Relaxed structures from a DFT study of these cases:
- an O vacancy near the interface of amorphous SiO2 on amorphous InGaZnO4
- an O vacancy with added N near the interface of amorphous SiO2 on amorphous InGaZnO4

They can include metastable forms and reference structures, such as a clean host or a free molecule. Learned potentials proposed many of the starting structures, and made any amorphous part.

A periodic cell (Ga20In20NO149Si35Zn20, charge +2, net moment 1 μB), relaxed in r2SCAN:
245
Lattice="11 0 0 0 11 0 0 0 26.3236" pbc="T T T"
O 6.878 4.579 0.013
O 7.665 10.022 0.132
Si 9.363 10.13 0.068
O 4.744 10.322 0.113
O 9.827 0.582 0.468
O 6.775 1.937 0.542
Zn 0.494 5.816 0.524
O 1.563 7.512 0.512
Zn 8.888 2.165 0.632
O 4.657 3.783 0.646
Ga 6.309 0.184 0.717
O 2.135 2.546 0.726
O 2.079 10.45 0.817
In 5.424 5.848 0.955
O 9.604 6.05 1.004
O 6.704 7.495 1.138
O 10.035 9.06 1.118
In 8.693 7.6 1.909
Ga 0.905 8.797 1.856
Zn 3.016 3.93 1.955
In 1.874 1.059 2.176
O 9.101 3.324 2.151
O 1.109 4.813 2.177
O 6.033 10.846 2.478
Zn 4.562 9.47 2.594
O 4.291 5.497 2.695
O 2.658 8.528 2.813
Ga 10.726 3.712 2.852
O 10.928 7.583 3.103
O 5.996 2.959 3.173
O 0.686 10.325 3.152
O 3.481 10.996 3.334
O 0.516 2.139 3.386
O 3.169 2.591 3.409
Zn 7.854 2.631 3.398
O 8.161 8.615 3.648
Zn 3.641 7.081 3.714
Ga 5.552 4.619 3.793
Zn 0.824 6.018 3.82
Zn 7.439 10.377 3.763
O 7.012 5.746 3.885
In 5.017 1.303 3.962
O 8.546 0.952 4.112
Ga 2.22 9.895 4.127
O 5.093 8.342 4.178
O 10.371 4.673 4.465
In 10.608 0.684 4.603
Zn 6.816 7.529 4.771
In 9.946 8.275 4.819
O 2.387 6.249 4.95
Ga 2.475 2.256 5.094
O 6.232 0.014 5.23
In 8.415 5.07 5.343
O 1.675 0.611 5.422
O 4.771 4.692 5.469
O 7.321 3.288 5.552
O 2.558 9.094 5.708
Zn 5.042 9.484 5.821
O 10.109 10.04 5.803
O 4.171 1.942 5.879
O 8.583 7.065 5.906
In 7.911 1.286 6.205
O 10.067 1.973 6.235
O 1.83 3.629 6.191
Zn 10.853 3.769 6.241
Ga 3.106 4.997 6.216
O 0.184 7.173 6.199
Ga 1.931 7.575 6.514
Ga 5.683 3.611 6.714
O 6.158 8.077 6.787
O 9.453 4.863 7.293
In 2.008 10.576 7.26
O 3.122 6.427 7.418
O 4.225 10.268 7.441
O 6.176 1.918 7.468
Ga 9.966 6.726 7.537
Ga 4.525 1.099 7.578
O 6.567 5.032 7.646
Zn 9.893 10.012 7.723
Zn 5.277 6.601 7.798
O 7.873 10.721 7.793
O 4.019 3.987 7.934
Ga 7.435 8.84 7.862
Zn 10.447 1.792 8.201
O 1.694 8.661 8.235
O 9.157 8.254 8.317
O 0.316 0.075 8.437
O 2.803 1.365 8.357
O 8.568 2.281 8.444
Ga 7.96 4.079 8.52
Ga 2.459 3.18 8.578
O 0.616 3.34 8.728
O 0.317 6.266 8.893
Ga 7.063 1.164 9.087
O 4.423 7.602 9.327
In 2.291 6.96 9.443
O 5.187 0.703 9.546
In 4.762 9.644 9.493
O 6.751 8.868 9.598
Ga 10.8 4.695 9.685
O 6.611 3.23 9.766
Zn 4.913 4.185 9.946
O 8.942 4.878 9.918
Zn 0.977 9.597 9.905
O 3.162 3.224 10.406
In 3.179 1.163 10.641
O 2.94 10.101 10.578
O 10.258 10.064 10.691
O 7.774 0.555 10.767
O 3.487 5.767 10.843
In 8.335 9.361 10.8
O 6.221 5.769 10.89
Ga 4.904 6.975 11.036
O 1.462 8.037 11.204
Ga 7.986 5.723 11.29
Ga 10.434 0.731 11.429
O 9.782 2.428 11.358
In 7.728 2.603 11.374
O 0.508 4.891 11.398
O 1.215 1.181 11.552
O 8.942 7.239 11.696
Zn 2.446 4.504 11.906
O 4.845 8.555 12.004
In 0.078 6.876 12.257
O 5.942 2.584 12.581
Zn 10.312 3.84 12.62
O 8.114 4.356 12.57
In 2.809 9.165 12.573
O 3.668 0.963 12.788
O 7.606 9.454 12.783
O 9.958 0.076 13.226
Zn 7.962 0.269 13.394
Si 5.068 1.482 13.412
N 2.026 6.274 13.391
O 2.567 3.37 13.546
Ga 5.822 9.22 13.489
In 1.593 1.447 13.563
Zn 8.545 7.913 13.591
O 10.457 8.409 13.641
O 6.001 0.195 13.665
O 10.264 5.533 13.718
O 2.772 7.208 13.722
O 1.369 10.299 13.797
O 10.868 2.607 14.128
Si 10.791 9.925 14.058
In 6.896 3.712 14.191
O 8.188 2.005 14.293
O 6.665 7.743 14.371
O 4.165 9.402 14.448
O 4.782 2.504 14.738
Si 3.337 3.312 14.967
Si 9.563 2.474 15.073
Si 9.788 5.449 15.239
O 6.265 5.24 15.267
O 9.066 3.989 15.499
O 8.607 6.569 15.463
O 3.432 4.778 15.614
Si 6.942 6.657 15.551
O 10.306 10.064 15.601
O 2.47 2.214 15.869
Si 4.143 9.826 16.018
O 0.032 5.57 16.229
O 9.87 1.544 16.337
O 5.474 10.704 16.289
O 2.822 10.709 16.368
O 7.989 10.765 16.67
Si 9.586 10.983 16.712
O 6.51 7.236 16.981
O 4.223 8.594 17.038
Si 2.622 1.124 17.131
Si 3.56 4.946 17.244
Si 6.582 0.192 17.346
O 6.422 1.805 17.534
O 4.596 3.759 17.543
Si 0.546 5.415 17.746
O 2.043 4.774 17.79
Si 5.162 7.544 17.828
O 4.224 6.239 17.894
O 1.298 1.191 18.016
O 3.887 1.386 18.093
O 10.186 10.669 18.163
Si 5.113 2.437 18.267
O 0.577 6.928 18.314
O 10.523 4.47 18.564
O 6.402 10.545 18.805
Si 0.101 0.714 19.007
O 5.693 8.079 19.264
O 10.145 1.966 19.36
O 2.596 8.083 19.631
O 5.451 2.817 19.789
Si 10.333 3.493 19.847
Si 1.152 7.355 19.753
Si 5.818 9.568 19.946
O 0.68 10.995 20.313
O 3.154 3.965 20.438
O 4.299 9.92 20.392
O 0.158 8.393 20.492
O 1.353 5.997 20.594
O 0.669 3.496 20.742
O 9.06 3.981 20.729
Si 4.696 3.76 20.867
Si 3.326 8.748 20.93
O 5.312 5.258 20.958
Si 1.809 4.55 21.123
Si 0.666 9.715 21.305
O 6.692 9.71 21.283
O 4.093 7.573 21.74
O 2.172 9.423 21.836
Si 5.084 6.361 22.131
O 4.81 3.015 22.285
Si 8.772 3.923 22.324
O 6.541 6.962 22.419
O 7.439 3.064 22.613
O 10.734 9.994 22.564
O 2.016 4.711 22.704
O 8.953 8.064 22.849
Si 6.693 10.339 22.802
O 6.013 0.808 22.857
O 10.113 3.358 23.021
O 8.584 5.411 22.996
Si 6.048 2.39 23.119
O 8.26 10.607 23.131
Si 7.921 6.886 23.223
O 4.453 5.575 23.425
Si 9.434 9.536 23.374
Si 2.98 5.067 23.938
O 6.011 9.349 23.857
Si 10.567 3.43 24.581
O 5.774 2.761 24.665
O 2.391 6.359 24.736
O 0.756 2.36 24.801
O 3.002 3.712 24.834
O 7.641 6.933 24.83
O 9.783 9.525 24.944
O 3 0.938 25.147
O 10.911 4.932 25.143
O 2.848 9.107 25.083
Si 2.253 2.384 25.435
O 9.141 3.177 25.355
In 6.228 8.452 25.645
In 8.723 5.269 25.676
Si 2.774 7.597 25.716
Si 3.152 10.491 25.911
Si 5.967 3.22 26.198
O 4.325 7.315 26.213

A periodic cell (Ga20In20NO149Si35Zn20, charge +1), relaxed in r2SCAN:
245
Lattice="11 0 0 0 11 0 0 0 26.3236" pbc="T T T"
Si 9.323 10.111 0.097
O 4.743 10.297 0.099
O 7.632 9.986 0.206
O 9.777 0.578 0.445
O 6.717 1.898 0.408
Zn 0.479 5.796 0.537
O 1.57 7.488 0.531
Zn 8.835 2.165 0.584
O 4.651 3.764 0.563
O 2.158 2.526 0.725
Ga 6.274 0.166 0.756
O 2.087 10.431 0.84
In 5.423 5.8 0.93
O 9.578 6.041 0.97
O 6.66 7.471 1.148
O 10.03 9.066 1.151
In 8.662 7.593 1.858
Ga 0.923 8.77 1.882
Zn 3.014 3.888 1.97
O 9.036 3.284 2.138
In 1.898 1.04 2.203
O 1.077 4.769 2.175
O 6.038 10.802 2.525
O 4.299 5.425 2.682
Zn 4.607 9.41 2.722
Ga 10.675 3.668 2.824
O 2.716 8.489 2.848
O 10.949 7.551 3.099
O 5.961 2.846 3.183
O 0.712 10.274 3.179
O 0.432 2.066 3.298
O 3.137 2.542 3.442
Zn 7.833 2.569 3.42
O 3.502 10.959 3.368
O 8.132 8.576 3.611
Zn 3.666 7.006 3.729
Ga 5.542 4.52 3.802
Zn 0.807 5.965 3.826
O 7.01 5.64 3.867
Zn 7.427 10.335 3.858
In 5.033 1.215 4.081
O 8.507 0.922 4.197
Ga 2.24 9.869 4.16
O 5.117 8.246 4.316
O 10.322 4.64 4.429
In 10.6 0.667 4.616
Zn 6.827 7.429 4.752
In 9.898 8.255 4.778
O 2.381 6.227 4.949
Ga 2.512 2.225 5.16
O 6.213 10.886 5.339
O 1.664 0.586 5.437
In 8.377 4.994 5.38
O 4.765 4.621 5.462
O 7.269 3.224 5.577
O 2.598 9.082 5.743
O 10.07 10.012 5.779
O 8.503 7.026 5.854
O 4.158 1.797 5.972
Zn 5.061 9.313 6.035
O 1.807 3.635 6.117
O 0.112 7.171 6.137
O 10.108 1.975 6.227
Zn 10.867 3.771 6.198
In 7.927 1.292 6.318
Ga 3.121 4.996 6.285
Ga 1.863 7.553 6.427
Ga 5.64 3.602 6.808
O 6.113 7.972 7.158
O 9.486 4.851 7.271
In 2.037 10.597 7.295
O 2.865 6.416 7.466
Ga 9.91 6.73 7.503
O 6.152 1.923 7.602
O 4.216 10.158 7.63
Ga 4.575 0.985 7.745
O 6.657 4.924 7.729
Zn 9.922 10.001 7.711
O 3.949 4.014 7.788
O 7.898 10.73 7.859
Ga 7.414 8.91 8.026
Zn 10.508 1.836 8.218
O 1.545 8.75 8.206
O 9.149 8.264 8.291
O 0.309 0.11 8.424
O 8.613 2.249 8.367
O 2.839 1.338 8.472
Zn 5.731 6.499 8.502
Ga 2.562 3.16 8.602
Ga 8.016 4.001 8.62
O 0.723 3.356 8.791
O 0.238 6.303 8.833
Ga 7.098 1.224 9.256
In 2.132 7.092 9.332
O 5.196 0.641 9.674
Ga 10.828 4.73 9.655
O 4.217 7.364 9.69
O 6.776 8.93 9.778
In 4.739 9.536 9.769
O 9.002 4.896 9.935
O 6.874 3.109 9.961
Zn 0.985 9.692 9.951
O 3.354 3.246 10.392
O 6.339 6.074 10.534
O 2.871 10.115 10.7
O 7.922 0.559 10.791
In 3.192 1.145 10.851
Zn 5.282 3.569 10.862
O 10.403 10.207 10.876
In 8.427 9.487 10.977
O 1.478 7.993 11.141
O 0.681 5.04 11.283
Ga 8.001 5.752 11.282
O 9.965 2.521 11.364
Ga 4.925 6.877 11.391
Ga 10.645 0.838 11.732
In 7.958 2.487 11.748
Zn 2.487 4.379 11.655
O 8.996 7.263 11.686
O 1.353 1.545 11.883
O 4.796 8.629 12.04
O 5.919 2.167 12.258
In 0.157 6.938 12.354
N 3.99 5.645 12.501
Zn 10.78 3.823 12.618
O 4.878 4.48 12.557
O 7.79 4.466 12.582
In 2.7 8.974 12.775
O 7.646 9.409 12.928
O 3.661 1.046 12.96
O 9.928 0.089 13.354
Si 5.165 1.384 13.485
O 2.156 4.161 13.593
O 10.275 5.485 13.608
O 2.028 6.955 13.574
Zn 8.564 7.84 13.599
Ga 5.783 9.143 13.575
O 5.966 0.001 13.746
O 10.449 8.439 13.677
Zn 7.937 0.15 13.815
O 1.376 10.278 13.765
In 1.898 1.847 13.948
Si 2.881 5.612 13.918
O 8.189 2.092 14.044
O 10.861 2.607 14.121
In 6.371 3.895 14.081
Si 10.834 9.942 14.124
O 6.521 7.548 14.264
O 4.058 9.165 14.53
O 5.193 2.363 14.737
Si 9.489 2.529 14.967
Si 9.774 5.448 15.142
O 8.628 6.633 15.309
O 3.539 5.627 15.391
O 9.085 4.025 15.475
O 6.391 5.2 15.583
Si 6.961 6.665 15.564
O 10.348 10.07 15.677
O 2.14 1.953 15.915
O 0.013 5.697 16.118
Si 4.022 9.632 16.105
O 9.702 1.567 16.239
O 5.359 10.513 16.316
O 7.88 10.765 16.425
O 2.713 10.464 16.521
Si 9.483 0.019 16.657
Si 3.637 5.082 16.936
O 6.625 7.426 16.941
O 4.386 3.673 16.983
Si 2.454 0.967 17.124
O 4.165 8.388 17.109
Si 6.498 0.148 17.243
O 6.289 1.746 17.384
O 2.121 4.965 17.518
Si 0.598 5.501 17.605
Si 5.266 7.463 17.845
Si 4.938 2.495 17.921
O 4.523 6.037 17.91
O 3.762 1.386 18.005
O 1.225 0.936 18.171
O 9.893 10.752 18.182
O 0.57 6.978 18.268
O 10.643 4.507 18.461
O 6.505 10.501 18.725
Si 10.901 0.705 19.04
O 10.056 2.062 19.286
O 5.772 8.037 19.28
O 5.328 3.1 19.377
O 2.603 8.049 19.601
Si 1.14 7.361 19.718
Si 10.36 3.568 19.753
Si 5.881 9.561 19.88
O 4.344 9.918 20.269
O 0.286 0.03 20.444
O 3.125 4.047 20.416
O 0.162 8.401 20.474
Si 4.704 3.857 20.646
O 1.286 6.008 20.576
O 0.673 3.482 20.68
O 9.139 4.136 20.68
Si 3.335 8.799 20.844
O 5.291 5.357 20.857
Si 1.77 4.567 21.096
O 6.707 9.729 21.25
Si 0.615 9.721 21.315
O 4.066 7.65 21.74
O 2.189 9.571 21.682
O 4.96 3.004 21.996
Si 5.03 6.395 22.071
Si 8.831 3.97 22.263
O 6.488 6.958 22.436
O 7.539 3.043 22.506
O 1.928 4.708 22.691
O 10.839 9.815 22.708
O 6.077 0.829 22.832
O 8.911 8.04 22.846
Si 6.752 10.359 22.763
Si 6.11 2.427 22.97
O 10.164 3.412 22.988
O 8.553 5.408 23.025
O 8.337 10.608 23.053
Si 7.867 6.882 23.229
O 4.383 5.552 23.326
Si 9.438 9.486 23.394
Si 2.933 5.051 23.895
O 6.099 9.383 23.854
O 5.781 2.873 24.502
Si 10.576 3.426 24.559
O 2.377 6.335 24.736
O 0.744 2.34 24.811
O 2.981 3.685 24.784
O 7.597 6.929 24.84
O 9.684 9.46 24.983
O 2.835 9.085 25.095
O 2.99 0.914 25.154
O 10.916 4.917 25.154
O 9.137 3.163 25.306
Si 2.249 2.367 25.43
In 8.717 5.258 25.623
In 6.199 8.458 25.643
Si 2.768 7.569 25.716
Si 3.148 10.469 25.923
Si 5.948 3.213 26.075
O 4.323 7.28 26.192
O 6.885 4.547 26.299

A periodic cell (Ga20In20NO149Si35Zn20, net moment 1 μB), relaxed in r2SCAN:
245
Lattice="11 0 0 0 11 0 0 0 26.3236" pbc="T T T"
Si 9.354 10.088 0.091
O 4.777 10.286 0.069
O 7.66 9.968 0.163
O 6.745 1.884 0.387
O 9.793 0.555 0.455
O 1.576 7.466 0.514
Zn 8.855 2.147 0.605
O 4.672 3.741 0.566
Zn 0.474 5.779 0.592
Ga 6.308 0.148 0.732
O 2.186 2.507 0.735
O 2.12 10.432 0.81
In 5.433 5.785 0.932
O 9.567 6.014 0.995
O 6.676 7.455 1.146
O 10.034 9.029 1.146
In 8.667 7.575 1.895
Ga 0.939 8.72 1.897
Zn 3.002 3.884 1.988
In 1.893 1.004 2.2
O 9.04 3.231 2.184
O 1.063 4.724 2.199
O 6.068 10.783 2.495
O 4.306 5.401 2.667
Zn 4.625 9.383 2.711
O 2.72 8.461 2.83
Ga 10.687 3.606 2.864
O 10.956 7.477 3.072
O 0.74 10.249 3.132
O 6.001 2.833 3.164
O 0.442 2.009 3.332
O 3.513 10.935 3.331
O 3.139 2.543 3.455
Zn 7.856 2.465 3.464
Zn 3.67 6.992 3.741
O 8.166 8.553 3.661
Ga 5.548 4.502 3.784
O 7.01 5.619 3.894
Zn 0.783 5.905 3.909
Zn 7.401 10.286 3.882
In 5.031 1.206 4.021
O 8.553 0.824 4.243
Ga 2.245 9.849 4.155
O 5.143 8.219 4.262
O 10.356 4.513 4.5
In 10.636 0.614 4.68
In 9.953 8.179 4.782
O 2.415 6.133 4.912
Zn 6.832 7.401 4.863
Ga 2.556 2.223 5.184
In 8.396 4.921 5.349
O 6.156 10.889 5.293
O 1.749 0.573 5.408
O 4.764 4.59 5.445
O 7.263 3.144 5.592
O 2.674 9.014 5.698
O 8.579 6.945 5.827
O 10.615 9.824 5.755
O 4.259 1.898 5.934
Zn 5.013 9.307 5.994
O 0.181 6.973 6.066
O 10.07 1.857 6.336
O 1.847 3.571 6.277
Ga 3.153 4.997 6.282
In 7.889 1.231 6.373
Zn 10.85 3.646 6.353
Ga 1.88 7.532 6.476
Ga 5.615 3.497 6.731
O 6.214 7.949 6.955
O 9.407 4.757 7.264
In 2.004 10.488 7.263
O 3.042 6.433 7.407
O 8.214 10.486 7.429
Ga 9.983 6.6 7.478
Zn 10.073 9.78 7.633
O 4.231 10.161 7.592
Ga 4.496 0.977 7.695
O 6.124 1.841 7.661
O 6.536 4.87 7.724
O 3.965 3.903 7.868
Ga 7.519 8.847 7.89
O 1.502 8.616 8.119
O 2.727 1.281 8.233
O 9.203 8.096 8.266
Zn 10.319 1.639 8.358
Ga 2.351 3.062 8.434
Zn 5.65 6.651 8.381
O 8.45 2.219 8.535
O 0.313 10.995 8.462
Ga 7.938 4.025 8.622
O 0.509 3.245 8.735
O 0.36 6.132 8.725
In 2.253 7.003 9.35
Ga 6.787 1.504 9.49
O 4.315 7.69 9.495
O 6.844 9.175 9.589
O 5 0.743 9.721
Ga 10.773 4.686 9.66
Zn 4.788 4.156 9.758
In 4.755 9.647 9.823
O 8.936 4.955 9.876
Zn 0.869 9.674 9.996
O 6.54 3.304 10.069
O 3.072 3.078 10.234
O 3.44 5.571 10.411
O 6.28 6.206 10.355
O 2.763 10.137 10.703
O 10.232 10.392 10.811
In 3.021 1.145 10.855
In 8.318 9.643 10.947
O 7.562 0.742 10.996
Ga 7.928 5.932 11.121
O 1.35 8.015 11.06
O 0.501 4.997 11.33
Ga 4.728 6.765 11.276
O 9.665 2.571 11.465
Zn 2.397 4.377 11.526
O 8.948 7.377 11.633
Ga 10.48 0.945 11.8
O 1.188 1.611 11.898
In 7.641 2.688 11.959
O 4.757 8.661 11.973
In 0.116 6.934 12.35
O 7.677 4.742 12.512
Zn 10.492 3.898 12.619
In 2.68 8.936 12.704
O 3.575 1.237 12.914
O 7.559 9.482 12.881
O 5.753 2.707 13.029
N 4.47 5.925 12.962
O 9.913 0.08 13.396
O 2.368 4.236 13.457
O 2.04 6.95 13.468
Ga 5.742 9.169 13.521
Zn 8.511 7.894 13.566
O 5.901 0.134 13.652
Zn 7.895 0.216 13.737
Si 4.965 1.448 13.713
In 5.939 4.707 13.69
O 10.181 5.551 13.665
O 10.383 8.431 13.683
O 1.371 10.2 13.724
In 1.834 2.098 13.872
Si 3.055 5.717 13.874
O 8.224 2.083 14.085
Si 10.838 9.921 14.12
O 10.838 2.731 14.153
O 6.663 7.707 14.406
O 4.085 9.213 14.51
Si 9.469 2.567 15.019
Si 9.767 5.475 15.226
O 4.532 1.762 15.256
O 3.397 5.663 15.477
O 8.681 6.675 15.51
O 9.101 4.047 15.576
O 6.428 5.26 15.554
Si 7.027 6.724 15.671
O 10.411 10.064 15.693
O 2.245 2.05 15.852
O 0.077 5.677 16.134
Si 4.073 9.656 16.085
O 9.762 1.57 16.255
O 5.473 10.425 16.339
O 2.793 10.538 16.502
O 7.949 10.757 16.514
Si 9.552 0.019 16.665
O 4.456 3.752 16.991
Si 3.601 5.108 16.985
Si 2.538 1.038 17.077
O 6.614 7.409 17.065
O 4.139 8.399 17.087
Si 6.551 0.143 17.274
O 6.32 1.75 17.343
O 2.116 4.883 17.625
Si 0.617 5.49 17.632
Si 4.995 2.54 17.892
Si 5.213 7.492 17.884
O 3.793 1.461 18.018
O 4.445 6.082 17.984
O 1.257 1.054 18.063
O 9.996 10.754 18.188
O 0.632 6.981 18.276
O 10.615 4.544 18.494
O 6.491 10.569 18.789
Si 10.998 0.737 19.003
O 10.116 2.06 19.311
O 5.697 8.1 19.317
O 5.399 3.123 19.36
O 2.64 8.104 19.628
Si 1.19 7.383 19.722
Si 10.38 3.577 19.769
Si 5.867 9.61 19.925
O 0.479 0.046 20.373
O 3.169 4.039 20.403
O 4.348 9.978 20.379
O 0.191 8.417 20.468
Si 4.752 3.862 20.628
O 1.361 6.039 20.594
O 0.705 3.518 20.683
O 9.153 4.114 20.706
O 5.324 5.366 20.862
Si 3.359 8.812 20.904
Si 1.824 4.581 21.086
Si 0.653 9.741 21.297
O 6.735 9.732 21.274
O 4.094 7.645 21.77
O 2.194 9.53 21.765
O 5.004 3.004 21.976
Si 5.068 6.393 22.084
Si 8.858 3.957 22.289
O 6.53 6.957 22.436
O 7.571 3.024 22.54
O 10.796 9.908 22.632
O 1.986 4.696 22.682
O 6.071 0.822 22.847
Si 6.741 10.349 22.792
O 8.949 8.046 22.85
Si 6.127 2.421 22.976
O 10.193 3.406 23.012
O 8.583 5.404 23.037
O 8.314 10.604 23.126
Si 7.906 6.885 23.235
O 4.433 5.54 23.339
Si 9.455 9.503 23.394
Si 2.973 5.047 23.896
O 6.065 9.361 23.854
O 5.782 2.872 24.498
Si 10.604 3.423 24.585
O 2.404 6.339 24.71
O 0.774 2.337 24.826
O 3.004 3.688 24.794
O 7.631 6.936 24.842
O 9.766 9.467 24.971
O 3.028 0.916 25.136
O 2.86 9.075 25.083
O 10.939 4.916 25.175
O 9.168 3.154 25.332
Si 2.282 2.362 25.439
In 8.734 5.253 25.633
In 6.206 8.443 25.648
Si 2.78 7.561 25.709
Si 3.179 10.465 25.904
Si 5.965 3.201 26.073
O 4.333 7.267 26.194
O 6.897 4.542 26.285

A periodic cell (Ga20In20NO149Si35Zn20, charge +3, net moment 2 μB), relaxed in r2SCAN:
245
Lattice="11 0 0 0 11 0 0 0 26.3236" pbc="T T T"
O 6.899 4.573 0.012
O 7.68 10.015 0.14
Si 9.38 10.131 0.065
O 4.74 10.308 0.157
O 9.844 0.575 0.498
O 6.789 1.932 0.541
Zn 0.503 5.814 0.51
O 1.582 7.502 0.513
Zn 8.906 2.161 0.595
O 4.678 3.776 0.649
Ga 6.323 0.177 0.717
O 2.148 2.538 0.727
O 2.07 10.431 0.818
In 5.441 5.841 0.941
O 9.611 6.041 0.998
O 6.704 7.499 1.141
O 10.055 9.052 1.107
Ga 0.926 8.801 1.832
Zn 3.039 3.919 1.942
In 8.699 7.604 1.877
O 9.137 3.304 2.136
In 1.882 1.051 2.169
O 1.129 4.807 2.17
O 6.052 10.854 2.486
Zn 4.577 9.473 2.567
O 4.316 5.492 2.694
Ga 10.755 3.702 2.841
O 2.686 8.524 2.805
O 10.959 7.584 3.094
O 6.023 2.945 3.197
O 0.701 10.32 3.155
Zn 7.873 2.59 3.336
O 3.49 10.997 3.328
O 0.552 2.14 3.407
O 3.196 2.599 3.419
O 8.179 8.609 3.633
Zn 3.667 7.079 3.7
Ga 5.565 4.608 3.792
Zn 0.852 6.018 3.792
Zn 7.451 10.367 3.766
O 7.025 5.733 3.882
In 5.027 1.292 3.965
O 8.558 0.948 4.122
Ga 2.239 9.882 4.116
O 5.114 8.345 4.176
O 10.396 4.663 4.458
In 10.625 0.673 4.596
Zn 6.834 7.522 4.752
In 9.964 8.266 4.797
O 2.406 6.244 4.941
Ga 2.484 2.248 5.089
O 6.246 0.008 5.238
In 8.439 5.053 5.312
O 1.688 0.604 5.429
O 4.79 4.689 5.474
O 7.329 3.296 5.597
O 2.572 9.086 5.702
Zn 5.06 9.474 5.823
O 10.12 10.027 5.79
O 4.178 1.928 5.885
O 8.601 7.046 5.882
In 7.924 1.292 6.206
O 10.094 1.966 6.226
O 1.853 3.617 6.218
Zn 10.87 3.761 6.224
Ga 3.121 4.996 6.203
O 0.198 7.168 6.185
Ga 1.943 7.566 6.502
Ga 5.696 3.607 6.721
O 6.175 8.066 6.795
O 9.463 4.855 7.28
In 2.02 10.561 7.252
O 3.126 6.417 7.418
O 6.173 1.904 7.476
Ga 9.97 6.72 7.51
O 4.236 10.244 7.453
Ga 4.531 1.075 7.575
O 6.554 5.021 7.694
Zn 9.899 10.005 7.707
Zn 5.285 6.601 7.807
O 7.888 10.714 7.782
O 4.037 3.978 7.938
Ga 7.445 8.842 7.865
Zn 10.464 1.783 8.189
O 1.695 8.656 8.225
O 9.167 8.245 8.292
O 0.324 0.062 8.426
O 2.805 1.348 8.353
O 8.584 2.273 8.405
Ga 2.467 3.166 8.542
Ga 7.985 4.068 8.504
O 0.629 3.328 8.741
O 0.326 6.251 8.867
Ga 7.061 1.186 9.084
O 4.421 7.593 9.333
In 2.28 6.966 9.437
In 4.769 9.631 9.524
O 5.176 0.69 9.553
O 6.764 8.867 9.6
Ga 10.802 4.692 9.675
O 6.651 3.187 9.767
Zn 4.956 4.143 9.907
O 8.944 4.887 9.904
Zn 0.958 9.596 9.896
O 3.195 3.215 10.376
In 3.174 1.153 10.637
O 2.927 10.089 10.591
O 7.766 0.554 10.736
O 10.246 10.084 10.686
In 8.318 9.398 10.824
O 6.181 5.731 10.868
O 3.419 5.797 10.872
Ga 4.872 6.951 11.047
O 1.416 8.032 11.171
O 9.783 2.434 11.345
Ga 7.956 5.709 11.271
Ga 10.441 0.74 11.445
In 7.731 2.572 11.41
O 0.512 4.902 11.387
O 1.218 1.207 11.556
O 8.898 7.237 11.681
Zn 2.439 4.438 11.848
O 4.857 8.561 11.972
In 0.042 6.886 12.225
O 5.94 2.592 12.575
Zn 10.31 3.849 12.611
O 8.103 4.359 12.559
In 2.796 9.145 12.58
O 3.668 0.976 12.778
O 7.611 9.466 12.808
O 9.948 0.083 13.225
Si 5.066 1.49 13.408
O 1.932 6.259 13.416
Zn 7.965 0.244 13.513
O 2.57 3.391 13.52
Ga 5.813 9.219 13.481
In 1.605 1.456 13.577
Zn 8.536 7.899 13.592
O 10.451 8.418 13.608
O 5.998 0.203 13.661
O 10.263 5.548 13.696
N 2.656 7.217 13.712
O 1.36 10.316 13.777
Si 10.788 9.927 14.048
O 10.872 2.617 14.108
In 6.891 3.717 14.197
O 8.195 2.025 14.282
O 6.633 7.719 14.331
O 4.167 9.414 14.431
O 4.779 2.521 14.725
Si 3.334 3.334 14.948
Si 9.574 2.491 15.065
Si 9.789 5.47 15.222
O 6.26 5.236 15.276
O 8.596 6.586 15.42
O 9.073 4.005 15.48
Si 6.926 6.662 15.535
O 3.422 4.798 15.594
O 10.3 10.059 15.588
O 2.46 2.213 15.823
Si 4.14 9.83 16.007
O 0.025 5.602 16.216
O 9.882 1.546 16.314
O 2.819 10.72 16.337
O 5.476 10.698 16.281
O 7.986 10.785 16.634
Si 9.588 10.989 16.701
O 6.505 7.263 16.956
O 4.208 8.594 17.021
Si 2.614 1.131 17.107
Si 3.555 4.958 17.228
Si 6.583 0.198 17.336
O 6.414 1.811 17.513
O 4.584 3.759 17.507
Si 0.542 5.433 17.736
O 2.038 4.786 17.768
Si 5.158 7.555 17.816
O 4.234 6.241 17.88
O 1.288 1.198 17.985
O 3.88 1.394 18.066
Si 5.106 2.446 18.247
O 10.179 10.68 18.152
O 0.581 6.94 18.312
O 10.52 4.481 18.545
O 6.421 10.552 18.796
Si 0.099 0.726 18.994
O 5.697 8.09 19.246
O 10.145 1.98 19.342
O 2.606 8.084 19.629
O 5.447 2.834 19.764
Si 10.336 3.506 19.832
Si 1.157 7.363 19.754
Si 5.826 9.576 19.937
O 0.685 0.008 20.296
O 3.162 3.985 20.431
O 4.305 9.93 20.375
O 0.165 8.408 20.486
O 1.351 6.007 20.599
O 0.678 3.502 20.719
O 9.071 3.998 20.722
Si 4.705 3.776 20.854
O 5.325 5.273 20.948
Si 3.334 8.759 20.923
Si 1.812 4.556 21.116
Si 0.673 9.731 21.294
O 6.693 9.709 21.28
O 4.107 7.59 21.737
O 2.18 9.44 21.825
Si 5.092 6.371 22.124
O 4.828 3.028 22.27
Si 8.787 3.929 22.316
O 6.549 6.968 22.428
O 7.457 3.066 22.608
O 10.739 10.011 22.552
O 2.017 4.699 22.701
O 6.019 0.815 22.843
Si 6.694 10.345 22.796
O 8.966 8.068 22.852
O 10.135 3.365 23.007
O 8.595 5.411 23.009
Si 6.062 2.396 23.104
O 8.261 10.608 23.13
Si 7.933 6.892 23.221
O 4.456 5.578 23.414
Si 9.444 9.546 23.365
Si 2.989 5.058 23.928
O 6.006 9.369 23.864
Si 10.585 3.427 24.566
O 5.789 2.761 24.656
O 2.399 6.343 24.739
O 0.768 2.353 24.802
O 3.017 3.704 24.832
O 7.655 6.94 24.833
O 9.798 9.545 24.937
O 10.924 4.926 25.141
O 2.862 9.097 25.086
O 3.012 0.927 25.162
O 9.153 3.173 25.332
Si 2.266 2.377 25.432
In 6.24 8.445 25.632
In 8.739 5.267 25.653
Si 2.789 7.583 25.71
Si 3.157 10.477 25.918
Si 5.984 3.215 26.187
O 4.34 7.304 26.207
